Relaxed structures: R-3m NaN3(01-12) on Ibam Ba2ZnSb2(110)

6 cells of NaN3(01-12) on 2 of Ba2ZnSb2(110), with [2-1-10] along [001]; the film is strained by −1.9% and −3.3% in the plane and +5.7% along its normal. The learned potential PET-MAD placed the film on the substrate, for up to three pairs of terminations. DFT then relaxed up to 6 Å on each side of the interface, with the rest of the substrate held and the rest of the film rigid, and the same atoms of each slab alone.

The interface (32 Ba, 126 N, 42 Na, 32 Sb and 16 Zn atoms), relaxed in r2SCAN+rVV10:
248
Lattice="6.9684 0 0 0 15.8998 0 0 0 60.48" pbc="T T F"
Ba 6.966 1.152 7.428
Ba 3.482 9.102 7.428
Sb 3.483 1.132 7.989
Sb 6.967 9.081 7.989
Ba 3.484 4.507 9.058
Ba 0 12.457 9.058
Sb 6.966 3.837 9.4
Sb 3.482 11.787 9.4
Zn 1.801 1.826 10.055
Zn 5.162 1.827 10.055
Zn 1.678 9.777 10.055
Zn 5.285 9.776 10.055
Sb 3.483 7.713 10.595
Sb 6.967 15.663 10.595
Ba -0.001 7.015 10.961
Ba 3.484 14.965 10.961
Sb 3.483 2.556 12.062
Sb 6.968 10.506 12.062
Ba 0 2.603 12.781
Ba 3.484 10.553 12.781
Ba 3.484 5.77 13.633
Ba 0 13.72 13.633
Sb 0 5.804 14.39
Sb 3.484 13.754 14.39
Ba 3.484 1.277 15.391
Ba 0 9.227 15.391
Sb 0 0.645 15.809
Sb 3.484 8.595 15.809
Zn 1.742 6.529 16.419
Zn 5.226 6.529 16.419
Zn 1.742 14.479 16.419
Zn 5.226 14.479 16.419
Sb 3.484 4.463 17.028
Sb 0 12.413 17.028
Ba 0 3.832 17.447
Ba 3.484 11.782 17.447
Sb 0 7.254 18.447
Sb 3.484 15.204 18.447
Ba 3.484 7.289 19.204
Ba 0 15.239 19.204
Ba 3.484 2.505 20.056
Ba 0 10.455 20.056
Sb 0 2.54 20.813
Sb 3.484 10.49 20.813
Ba 0 5.962 21.813
Ba 3.484 13.912 21.813
Sb 3.484 5.331 22.232
Sb 0 13.281 22.232
Zn 1.742 3.265 22.841
Zn 5.226 3.265 22.841
Zn 1.742 11.215 22.841
Zn 5.226 11.215 22.841
Sb 3.484 1.199 23.451
Sb 0 9.149 23.451
Ba 0 0.567 23.869
Ba 3.484 8.517 23.869
Sb 0 3.99 24.87
Sb 3.484 11.94 24.87
Ba 3.484 4.024 25.627
Ba 0 11.974 25.627
Ba 0 7.191 26.479
Ba 3.484 15.141 26.479
Sb 3.465 7.169 27.237
Sb 6.967 15.216 27.171
Ba 6.96 2.793 28.335
Ba 3.473 10.608 28.326
Sb 6.954 10.021 28.628
Sb 3.486 2.113 28.684
Zn 1.734 0.05 29.183
Zn 5.232 0.04 29.189
Zn 1.762 7.882 29.265
Zn 5.16 7.871 29.259
Sb 3.479 13.829 29.814
Sb 6.937 5.952 30.03
Ba 0.001 13.29 30.051
Ba 3.424 5.23 30.451
Sb 0.004 0.695 31.172
Sb 3.47 8.619 31.299
Ba 6.938 8.876 31.814
Ba 3.477 0.547 31.887
N 2.187 4.667 33.424
N 2.215 3.584 33.867
N 5.351 4.543 33.944
Na 3.782 6.371 34.203
N 1.496 9.848 34.19
N 5.335 9.943 34.21
Na 3.443 11.378 34.195
N 5.236 15.288 34.157
Na 0.228 0.877 34.281
N 2.235 2.486 34.293
N 2.188 15.277 34.273
Na 0.315 5.95 34.355
N 5.465 3.564 34.566
N 5.501 8.863 34.622
N 1.98 14.189 34.641
N 5.192 14.203 34.587
N 1.752 8.811 34.67
Na 6.959 11.566 34.797
N 5.679 7.752 34.975
N 1.761 13.09 35.001
N 5.158 13.099 34.999
Na 3.816 0.992 35.068
N 2.013 7.753 35.108
N 5.595 2.563 35.182
N 0.218 0.21 36.825
N 0.247 5.412 36.774
N 3.716 5.462 36.769
N 3.516 10.743 36.816
N 0.044 10.804 37.017
N 3.679 0.265 37.178
N 3.68 4.489 37.417
Na 1.974 7.11 37.437
Na 5.46 7.104 37.394
Na 1.84 12.43 37.435
Na 5.245 12.434 37.434
Na 1.878 1.876 37.515
Na 5.485 1.904 37.516
N 0.228 4.48 37.48
N 3.621 9.771 37.459
N 0.146 15.125 37.457
N 0.137 9.788 37.586
N 3.61 15.117 37.684
N 3.641 3.504 38.065
N 3.729 8.789 38.102
N 0.069 14.135 38.088
N 0.21 3.539 38.186
N 0.229 8.766 38.158
N 3.541 14.066 38.201
N 1.895 0.95 39.639
N 5.38 0.95 39.639
N 1.895 6.25 39.639
N 5.38 6.25 39.639
N 1.895 11.55 39.639
N 5.38 11.55 39.639
N 1.907 0.14 40.479
N 5.391 0.14 40.479
Na 0.165 2.785 40.474
Na 3.649 2.785 40.474
N 1.907 5.439 40.479
N 5.391 5.439 40.479
Na 0.165 8.085 40.474
Na 3.649 8.085 40.474
N 1.907 10.739 40.479
N 5.391 10.739 40.479
Na 0.165 13.385 40.474
Na 3.649 13.385 40.474
N 1.917 4.627 41.317
N 5.401 4.627 41.317
N 1.917 9.927 41.317
N 5.401 9.927 41.317
N 1.917 15.227 41.317
N 5.401 15.227 41.317
N 0.153 2.062 42.654
N 3.637 2.062 42.654
N 0.153 7.362 42.654
N 3.637 7.362 42.654
N 0.153 12.662 42.654
N 3.637 12.662 42.654
N 0.165 1.252 43.495
N 3.649 1.252 43.495
Na 1.907 3.897 43.489
Na 5.391 3.897 43.489
N 0.165 6.552 43.495
N 3.649 6.552 43.495
Na 1.907 9.197 43.489
Na 5.391 9.197 43.489
N 0.165 11.851 43.495
N 3.649 11.851 43.495
Na 1.907 14.497 43.489
Na 5.391 14.497 43.489
N 0.175 0.439 44.333
N 3.659 0.439 44.333
N 0.175 5.739 44.333
N 3.659 5.739 44.333
N 0.175 11.039 44.333
N 3.659 11.039 44.333
N 1.895 3.174 45.67
N 5.38 3.174 45.67
N 1.895 8.474 45.67
N 5.38 8.474 45.67
N 1.895 13.774 45.67
N 5.38 13.774 45.67
N 1.907 2.364 46.51
N 5.391 2.364 46.51
Na 0.165 5.009 46.505
Na 3.649 5.009 46.505
N 1.907 7.664 46.51
N 5.391 7.664 46.51
Na 0.165 10.309 46.505
Na 3.649 10.309 46.505
N 1.907 12.964 46.51
N 5.391 12.964 46.51
Na 0.165 15.609 46.505
Na 3.649 15.609 46.505
N 1.917 1.552 47.348
N 5.401 1.552 47.348
N 1.917 6.852 47.348
N 5.401 6.852 47.348
N 1.917 12.151 47.348
N 5.401 12.151 47.348
N 0.165 4.297 48.831
N 3.649 4.297 48.831
N 0.165 9.597 48.831
N 3.649 9.597 48.831
N 0.165 14.897 48.831
N 3.649 14.897 48.831
N 0.17 3.304 49.457
N 3.655 3.304 49.457
N 0.17 8.604 49.457
N 3.655 8.604 49.457
N 0.17 13.904 49.457
N 3.655 13.904 49.457
Na 1.913 0.644 49.552
Na 5.397 0.644 49.552
Na 1.913 5.943 49.552
Na 5.397 5.943 49.552
Na 1.913 11.243 49.552
Na 5.397 11.243 49.552
N 0.175 2.317 50.081
N 3.659 2.317 50.081
N 0.175 7.617 50.081
N 3.659 7.617 50.081
N 0.175 12.917 50.081
N 3.659 12.917 50.081
N 1.908 5.286 51.953
N 5.393 5.286 51.953
N 1.908 10.586 51.953
N 5.393 10.586 51.953
N 1.908 15.886 51.953
N 5.393 15.886 51.953
Na 0.174 1.615 52.405
Na 3.659 1.615 52.405
N 1.916 4.216 52.448
N 5.4 4.216 52.448
Na 0.174 6.915 52.405
Na 3.659 6.915 52.405
N 1.916 9.516 52.448
N 5.4 9.516 52.448
Na 0.174 12.215 52.405
Na 3.659 12.215 52.405
N 1.916 14.815 52.448
N 5.4 14.815 52.448
N 1.922 3.162 52.945
N 5.406 3.162 52.945
N 1.922 8.462 52.945
N 5.406 8.462 52.945
N 1.922 13.762 52.945
N 5.406 13.762 52.945

The strained slab of R-3m NaN3(01-12) alone (126 N and 42 Na atoms), relaxed in r2SCAN+rVV10:
168
Lattice="6.9684 0 0 0 15.8998 0 0 0 32" pbc="T T F"
N 1.946 4.662 6.543
N 5.43 4.661 6.544
N 1.712 9.956 6.548
N 5.197 9.956 6.548
N 2.014 15.249 6.551
N 5.498 15.249 6.551
N 1.966 3.608 7.043
N 5.45 3.608 7.043
N 1.843 8.909 7.045
N 5.327 8.909 7.045
N 1.865 14.204 7.047
N 5.349 14.204 7.047
Na 0.248 0.901 7.099
Na 3.732 0.901 7.099
Na 0.21 6.209 7.095
Na 3.694 6.209 7.095
Na 3.474 11.505 7.098
Na 6.959 11.505 7.098
N 1.988 2.536 7.537
N 5.472 2.536 7.537
N 1.976 7.845 7.537
N 5.461 7.845 7.537
N 1.714 13.142 7.539
N 5.198 13.142 7.539
N 0.214 0.234 9.406
N 3.698 0.234 9.406
N 0.18 5.536 9.401
N 3.664 5.536 9.401
N 0.052 10.835 9.404
N 3.537 10.835 9.404
Na 1.943 1.908 9.951
Na 5.427 1.908 9.951
N 0.188 4.55 10.032
N 3.672 4.55 10.032
Na 1.924 7.209 9.95
Na 5.408 7.209 9.95
N 0.119 9.85 10.032
N 3.604 9.85 10.032
Na 1.808 12.508 9.952
Na 5.293 12.508 9.952
N 0.142 15.15 10.034
N 3.626 15.15 10.034
N 0.196 3.559 10.662
N 3.68 3.559 10.662
N 0.187 8.86 10.661
N 3.672 8.86 10.661
N 0.068 14.16 10.663
N 3.552 14.16 10.663
N 1.889 1.003 12.143
N 5.373 1.003 12.143
N 1.889 6.303 12.143
N 5.373 6.303 12.143
N 1.889 11.603 12.143
N 5.373 11.603 12.143
N 1.9 0.193 12.983
N 5.385 0.193 12.983
Na 0.158 2.838 12.978
Na 3.643 2.838 12.978
N 1.9 5.493 12.983
N 5.385 5.493 12.983
Na 0.158 8.138 12.978
Na 3.643 8.138 12.978
N 1.9 10.793 12.983
N 5.385 10.793 12.983
Na 0.158 13.438 12.978
Na 3.643 13.438 12.978
N 1.91 4.681 13.821
N 5.394 4.681 13.821
N 1.91 9.98 13.821
N 5.394 9.98 13.821
N 1.91 15.28 13.821
N 5.394 15.28 13.821
N 0.147 2.115 15.158
N 3.631 2.115 15.158
N 0.147 7.415 15.158
N 3.631 7.415 15.158
N 0.147 12.715 15.158
N 3.631 12.715 15.158
N 0.158 1.305 15.999
N 3.643 1.305 15.999
Na 1.9 3.951 15.993
Na 5.385 3.951 15.993
N 0.158 6.605 15.999
N 3.643 6.605 15.999
Na 1.9 9.251 15.993
Na 5.385 9.251 15.993
N 0.158 11.905 15.999
N 3.643 11.905 15.999
Na 1.9 14.551 15.993
Na 5.385 14.551 15.993
N 0.168 0.493 16.837
N 3.652 0.493 16.837
N 0.168 5.793 16.837
N 3.652 5.793 16.837
N 0.168 11.093 16.837
N 3.652 11.093 16.837
N 1.889 3.227 18.174
N 5.373 3.227 18.174
N 1.889 8.527 18.174
N 5.373 8.527 18.174
N 1.889 13.827 18.174
N 5.373 13.827 18.174
N 1.9 2.417 19.014
N 5.385 2.417 19.014
Na 0.158 5.063 19.009
Na 3.643 5.063 19.009
N 1.9 7.717 19.014
N 5.385 7.717 19.014
Na 0.158 10.363 19.009
Na 3.643 10.363 19.009
N 1.9 13.017 19.014
N 5.385 13.017 19.014
Na 0.158 15.663 19.009
Na 3.643 15.663 19.009
N 1.91 1.605 19.852
N 5.394 1.605 19.852
N 1.91 6.905 19.852
N 5.394 6.905 19.852
N 1.91 12.205 19.852
N 5.394 12.205 19.852
N 0.158 4.35 21.335
N 3.642 4.35 21.335
N 0.158 9.65 21.335
N 3.642 9.65 21.335
N 0.158 14.95 21.335
N 3.642 14.95 21.335
N 0.164 3.357 21.961
N 3.648 3.357 21.961
N 0.164 8.657 21.961
N 3.648 8.657 21.961
N 0.164 13.957 21.961
N 3.648 13.957 21.961
Na 1.906 0.697 22.056
Na 5.391 0.697 22.056
Na 1.906 5.997 22.056
Na 5.391 5.997 22.056
Na 1.906 11.297 22.056
Na 5.391 11.297 22.056
N 0.168 2.37 22.586
N 3.652 2.37 22.586
N 0.168 7.67 22.586
N 3.652 7.67 22.586
N 0.168 12.97 22.586
N 3.652 12.97 22.586
N 1.902 0.04 24.457
N 5.386 0.04 24.457
N 1.902 5.34 24.457
N 5.386 5.34 24.457
N 1.902 10.64 24.457
N 5.386 10.64 24.457
Na 0.168 1.668 24.909
Na 3.652 1.668 24.909
Na 0.168 6.968 24.909
Na 3.652 6.968 24.909
Na 0.168 12.268 24.909
Na 3.652 12.268 24.909
N 1.91 4.269 24.952
N 5.394 4.269 24.952
N 1.91 9.569 24.952
N 5.394 9.569 24.952
N 1.91 14.869 24.952
N 5.394 14.869 24.952
N 1.916 3.216 25.449
N 5.4 3.216 25.449
N 1.916 8.516 25.449
N 5.4 8.516 25.449
N 1.916 13.816 25.449
N 5.4 13.816 25.449
